Relaxed surfaces of YPd5Bi2 (I4/mmm)

Miller indices refer to the conventional cell with roughly a = 4.1 Å, c = 20.0 Å. A slab's termination, or an adsorbate's site, needn't be the most stable one. Unless it was free, the lattice is the bulk crystal's, which may come from another functional.

A (001) slab (2 Bi, 5 Pd and 1 Y atoms), relaxed in r2SCAN:
8
Lattice="4.0383 0 0 0 4.0383 0 0 0 23.1812" pbc="T T F"
Bi 0 0 7.662
Pd 2.019 0 9.493
Pd 0 2.019 9.493
Pd 0 0 11.591
Y 2.019 2.019 11.591
Pd 2.019 0 13.688
Pd 0 2.019 13.688
Bi 0 0 15.52

A (105) slab (8 Bi, 20 Pd and 4 Y atoms), relaxed in r2SCAN with the first 16 atoms held:
32
Lattice="4.0383 0 0 -2.0191 14.6049 0 0 0 29.6824" pbc="T T F"
Pd 2.019 0.763 11.999
Pd 0 9.555 12.027
Y 0 12.461 12.013
Bi 0 2.1 13.278
Pd 2.019 8.159 13.486
Pd 2.019 11.065 13.472
Pd 2.019 13.972 13.458
Bi 2.019 5.426 13.666
Pd 0 6.763 14.945
Y 0 9.67 14.931
Pd 0 12.576 14.917
Bi 2.019 13.913 16.196
Pd 2.019 5.368 16.404
Pd 2.019 8.274 16.39
Pd 2.019 11.18 16.376
Bi 2.019 2.635 16.585
Pd 2.019 13.827 7.806
Bi 2.019 11.057 7.871
Y 2.019 0.713 9.074
Pd 0 12.401 9.108
Pd 0 2.037 10.509
Pd 2.019 10.962 10.586
Pd 2.019 13.884 10.559
Bi 2.019 8.236 10.754
Pd 0 3.939 17.779
Y 0 6.811 17.834
Pd 0 9.736 17.834
Bi 2.019 11.015 19.111
Pd 2.019 5.318 19.232
Pd 2.019 8.301 19.316
Pd 0 6.645 20.594
Bi 2.019 7.611 21.938
